Relaxed surfaces of Rb2Ag2PdTe3 (P21/m)

Miller indices refer to the conventional cell with roughly a = 4.8 Å, b = 4.7 Å, c = 21.3 Å, beta = 90.3°. A slab's termination, or an adsorbate's site, needn't be the most stable one. Unless it was free, the lattice is the bulk crystal's, which may come from another functional.

A (001) slab with O added as an adsorbate (8 Ag, 1 O, 4 Pd, 8 Rb and 12 Te atoms), relaxed in RPBE with the first 24 atoms held:
33
Lattice="4.9468 5.0025 0 -4.9468 5.0025 0 0 0 35.4265" pbc="T T F"
Rb 1.237 1.292 6.731
Rb 1.237 6.294 6.731
Te -1.237 3.796 7.823
Te 3.71 3.796 7.823
Ag -1.237 1.291 9.562
Ag -3.71 3.8 9.562
Ag 1.237 3.8 9.562
Ag -1.237 6.294 9.562
Te 1.237 1.297 11.135
Te 1.237 6.3 11.135
Rb -1.237 3.808 12.71
Rb 3.71 3.808 12.71
Te 1.237 1.668 15.605
Te 1.237 6.67 15.605
Pd -1.237 5.804 16.333
Pd 3.71 5.804 16.333
Pd -3.71 4.201 16.594
Pd 1.237 4.201 16.594
Te -1.237 3.335 17.322
Te -1.237 8.337 17.322
Rb -3.71 6.197 20.217
Rb 1.237 6.197 20.217
Te -1.237 3.705 21.791
Te -1.237 8.708 21.791
Ag 1.237 4.135 23.318
Ag -1.037 6.254 23.396
Ag 3.51 6.254 23.396
Ag 1.237 8.594 23.36
Te 1.237 1.25 24.79
Te 1.237 6.279 25.301
Rb -1.41 3.924 26.446
Rb -1.063 8.926 26.446
O -3.71 5.703 26.69

A (001) slab (8 Ag, 4 Pd, 8 Rb and 12 Te atoms), relaxed in RPBE with the first 24 atoms held:
32
Lattice="4.9468 5.0025 0 -4.9468 5.0025 0 0 0 35.4265" pbc="T T F"
Rb 1.237 1.292 6.731
Rb 1.237 6.294 6.731
Te -1.237 3.796 7.823
Te 3.71 3.796 7.823
Ag -1.237 1.291 9.562
Ag -3.71 3.8 9.562
Ag 1.237 3.8 9.562
Ag -1.237 6.294 9.562
Te 1.237 1.297 11.135
Te 1.237 6.3 11.135
Rb -1.237 3.808 12.71
Rb 3.71 3.808 12.71
Te 1.237 1.668 15.605
Te 1.237 6.67 15.605
Pd -1.237 5.804 16.333
Pd 3.71 5.804 16.333
Pd -3.71 4.201 16.594
Pd 1.237 4.201 16.594
Te -1.237 3.335 17.322
Te -1.237 8.337 17.322
Rb -3.71 6.197 20.217
Rb 1.237 6.197 20.217
Te -1.237 3.705 21.791
Te -1.237 8.708 21.791
Ag -3.71 3.758 23.36
Ag 1.237 3.809 23.352
Ag -1.253 6.211 23.358
Ag 3.727 6.211 23.358
Te -3.71 6.229 25.107
Te 1.237 6.238 25.109
Rb -1.233 3.726 26.191
Rb -1.241 8.728 26.191
